Relaxed structures: Ba2CdP2

Films of Ba2CdP2 were cut with (100) or (110) faces. Each has the bulk's composition, and bare surfaces. Indices refer to the conventional cell of the ordered crystal (Cmc21). The in-plane lattice was held at the bulk's, and all atoms relaxed.

The (110) surface of Ba2CdP2 (Cmc21), 12.9 Å film, relaxed in r2SCAN (VASP):
30
Lattice="8.0101 0 0 0 8.8354 0 0 0 25.5138" pbc="T T F"
Ba 4.245 8.403 6.392
P 6.097 6.161 7.027
Ba 1.054 5.651 7.269
P 5.446 1.559 8.285
Cd 2.863 1.976 8.438
P 1.639 8.475 8.515
Cd 6.818 7.972 8.679
Ba 5.236 4.581 9.584
P 2.081 4.022 9.782
Ba 7.923 1.813 10.37
Ba 4.063 0.307 10.947
P 6.316 7.158 11.375
Ba 1.326 6.667 11.484
Cd 2.849 3.298 12.283
P 5.532 2.654 12.522
P 1.527 0.803 12.992
Cd 6.854 0.159 13.231
Ba 5.331 5.625 14.03
P 2.311 5.135 14.139
Ba 0.058 3.15 14.567
Ba 3.918 1.644 15.144
P 6.086 8.271 15.732
Ba 1.231 7.712 15.93
Cd 2.813 4.32 16.834
P 5.644 3.817 16.998
Cd 6.868 1.481 17.076
P 1.441 1.898 17.229
Ba 5.059 6.641 18.245
P 2.092 6.132 18.487
Ba 0.24 3.889 19.122

The (110) surface of Ba2CdP2 (Cmc21), 12.9 Å film, relaxed in PBEsol (Quantum ESPRESSO):
30
Lattice="7.9178 0 0 0 8.6876 0 0 0 25.5138" pbc="T T F"
Ba 4.179 8.246 6.486
P 6.024 6.032 7.101
Ba 1.046 5.543 7.335
P 5.392 1.527 8.353
Cd 2.83 1.951 8.484
P 1.614 8.325 8.581
Cd 6.741 7.825 8.748
Ba 5.174 4.5 9.647
P 2.064 3.972 9.823
Ba 7.838 1.794 10.4
Ba 4.012 0.283 10.971
P 6.251 7.021 11.391
Ba 1.317 6.556 11.5
Cd 2.809 3.233 12.293
P 5.468 2.602 12.524
P 1.509 0.797 12.99
Cd 6.768 0.166 13.221
Ba 5.276 5.531 14.014
P 2.292 5.066 14.122
Ba 0.053 3.116 14.542
Ba 3.879 1.605 15.114
P 6.023 8.114 15.69
Ba 1.216 7.586 15.867
Cd 2.783 4.261 16.766
P 5.573 3.761 16.933
Cd 6.789 1.448 17.03
P 1.434 1.873 17.161
Ba 5.005 6.544 18.179
P 2.065 6.055 18.413
Ba 0.22 3.84 19.028
